Relaxed structures: BaV2O6

Films of BaV2O6 with (010) faces were cut to different thicknesses. Each has the bulk's composition, and bare surfaces. Indices refer to the conventional cell of the ordered crystal (P21/c). The in-plane lattice was held at the bulk's, and all atoms relaxed.

BaV2O6 (P21/c), relaxed in r2SCAN (VASP):
{"group": "P2_1/c", "cell": {"a": 4.545, "b": 5.316, "c": 9.939, "beta": 93.71}, "sites": [["Ba", "2a", 0, 0, 0], ["O", "4e", 0.0457, 0.0415, 0.3494], ["O", "4e", 0.489, 0.654, 0.7157], ["O", "4e", 0.4979, 0.7177, 0.9766], ["V", "4e", 0.4078, 0.0311, 0.356]]}

BaV2O6 (P21/c), relaxed in PBEsol (Quantum ESPRESSO):
{"group": "P2_1/c", "cell": {"a": 4.535, "b": 5.278, "c": 9.917, "beta": 93.93}, "sites": [["Ba", "2a", 0, 0, 0], ["O", "4e", 0.045, 0.0435, 0.3499], ["O", "4e", 0.4865, 0.6532, 0.7156], ["O", "4e", 0.4974, 0.7196, 0.9763], ["V", "4e", 0.4069, 0.0321, 0.3564]]}

The (010) surface of BaV2O6 (P21/c), 5.3 Å film, relaxed in r2SCAN (VASP):
18
Lattice="9.9386 -0.0098 0 -0.2894 4.5358 0 0 0 17.9637" pbc="T T F"
O 6.908 1.57 6.322
O 2.02 3.955 7.191
Ba 4.468 1.004 7.344
O -0.107 2.047 7.324
V 8.095 1.39 7.462
O 8.083 4.342 7.682
V 1.146 2.94 8.176
O 5.326 3.571 8.445
O 2.369 1.822 8.881
O 7.338 1.817 9.082
O 0.356 3.576 9.519
V 6.115 2.935 9.788
O 3.114 4.346 10.281
V 3.126 1.395 10.502
Ba 9.437 0.999 10.619
O 4.862 2.042 10.64
O 6.989 3.95 10.773
O 1.939 1.574 11.642

The (010) surface of BaV2O6 (P21/c), 5.3 Å film, relaxed in PBEsol (Quantum ESPRESSO):
18
Lattice="9.9167 -0.0291 0 -0.2976 4.5259 0 0 0 17.9637" pbc="T T F"
O 6.888 1.528 6.364
O 1.96 3.996 7.209
O -0.111 2.056 7.291
Ba 4.471 0.949 7.372
V 8.082 1.385 7.497
O 8.075 4.337 7.746
V 1.132 2.93 8.168
O 5.296 3.494 8.427
O 2.387 1.837 8.847
O 7.345 1.823 9.117
O 0.337 3.509 9.536
V 6.09 2.916 9.795
O 3.116 4.351 10.217
V 3.124 1.4 10.467
Ba 9.43 0.934 10.591
O 4.847 2.042 10.672
O 6.919 3.982 10.755
O 1.929 1.542 11.599

The (010) surface of BaV2O6 (P21/c), 7.9 Å film, relaxed in r2SCAN (VASP):
27
Lattice="9.9386 -0.0098 0 -0.2894 4.5358 0 0 0 20.6072" pbc="T T F"
O 9.721 2.196 6.563
O 6.914 2.252 6.982
V 1.069 2.734 7.691
O 1.106 4.364 7.681
V 8.336 1.9 7.784
Ba 5.3 4.479 7.877
O 8.29 0.26 7.995
O 2.708 2.225 8.251
O 0.035 2.345 8.988
O 5.091 2.257 9.176
O 7.581 2.372 9.562
O 3.525 0.185 9.972
V 3.41 1.835 9.954
Ba 0 0 10.304
O 6.124 4.341 10.636
V 6.24 2.691 10.653
O 2.068 2.154 11.045
O 4.558 2.269 11.432
O 9.614 2.181 11.619
O 6.942 2.301 12.357
O 1.359 4.266 12.612
Ba 4.349 0.047 12.73
V 1.313 2.626 12.824
O 8.544 0.162 12.926
V 8.58 1.792 12.916
O 2.735 2.274 13.625
O -0.072 2.33 14.044

The (010) surface of BaV2O6 (P21/c), 7.9 Å film, relaxed in PBEsol (Quantum ESPRESSO):
27
Lattice="9.9167 -0.0291 0 -0.2976 4.5259 0 0 0 20.6072" pbc="T T F"
O 9.69 2.19 6.582
O 6.889 2.236 7.002
V 1.052 2.734 7.717
O 1.078 4.36 7.729
V 8.313 1.891 7.798
Ba 5.309 4.464 7.919
O 8.27 0.253 8.013
O 2.692 2.22 8.26
O 0.026 2.335 9.011
O 5.08 2.237 9.18
O 7.555 2.376 9.559
V 3.399 1.819 9.945
O 3.524 0.172 9.961
Ba 0 0 10.304
O 6.095 4.325 10.646
V 6.22 2.678 10.663
O 2.064 2.121 11.048
O 4.539 2.26 11.427
O 9.593 2.162 11.597
O 6.927 2.277 12.348
O 1.349 4.244 12.594
Ba 4.31 0.032 12.688
V 1.306 2.606 12.809
O 8.541 0.137 12.879
V 8.567 1.763 12.89
O 2.73 2.261 13.605
O -0.071 2.307 14.025

The (010) surface of BaV2O6 (P21/c), 10.6 Å film, relaxed in r2SCAN (VASP):
36
Lattice="9.9386 -0.0098 0 -0.2894 4.5358 0 0 0 23.2507" pbc="T T F"
O 9.765 2.267 6.623
O 6.944 2.233 6.928
V 8.356 1.891 7.755
V 1.048 2.821 7.818
O 1.081 4.444 7.796
Ba 5.34 4.429 7.815
O 8.323 0.241 7.935
O 2.708 2.285 8.284
O 5.103 2.188 9.106
O -0.001 2.403 9.089
O 7.581 2.274 9.508
O 3.551 0.164 9.92
V 3.433 1.799 9.919
Ba 9.525 0.038 10.456
V 6.239 2.604 10.599
O 6.22 4.265 10.591
O 2.042 2.126 11.047
O 4.556 2.258 11.361
O 9.526 2.254 11.889
O 7.011 2.121 12.203
V 1.269 2.609 12.652
O 1.251 4.27 12.66
Ba 4.556 0.042 12.795
O 8.52 0.16 13.331
V 8.402 1.794 13.332
O 2.611 2.279 13.743
O 0.134 2.193 14.144
O 4.968 2.398 14.162
O 7.677 2.28 14.967
O 3.354 0.246 15.316
V 6.017 2.817 15.433
Ba 0.37 4.433 15.435
V 3.386 1.896 15.495
O 6.051 4.439 15.455
O 1.975 2.237 16.323
O 4.796 2.272 16.628

The (010) surface of BaV2O6 (P21/c), 10.6 Å film, relaxed in PBEsol (Quantum ESPRESSO):
36
Lattice="9.9167 -0.0291 0 -0.2976 4.5259 0 0 0 23.2507" pbc="T T F"
O 9.743 2.091 6.558
O 6.954 2.262 6.984
O 1.349 4.316 7.221
V 1.08 2.783 7.632
V 8.378 1.906 7.777
Ba 5.376 4.447 7.867
O 8.324 0.263 8.005
O 2.622 2.149 8.309
O -0.034 2.682 8.941
O 5.06 2.184 9.117
O 7.553 2.251 9.564
O 3.531 0.135 9.936
V 3.385 1.766 9.913
Ba 9.365 0.042 10.533
V 6.189 2.583 10.62
O 6.179 4.244 10.619
O 1.984 2.087 11.031
O 4.492 2.265 11.368
O 9.45 2.251 11.883
O 6.942 2.072 12.22
V 1.231 2.598 12.63
O 1.22 4.259 12.631
Ba 4.407 0.057 12.718
O 8.49 0.12 13.315
V 8.344 1.751 13.338
O 2.595 2.266 13.687
O 0.102 2.199 14.134
O 4.924 2.668 14.31
O 7.58 2.134 14.942
O 3.366 0.278 15.246
Ba 0.418 4.461 15.384
V 3.42 1.921 15.473
V 6.039 2.768 15.619
O 6.307 4.301 16.03
O 1.996 2.276 16.267
O 4.785 2.105 16.692
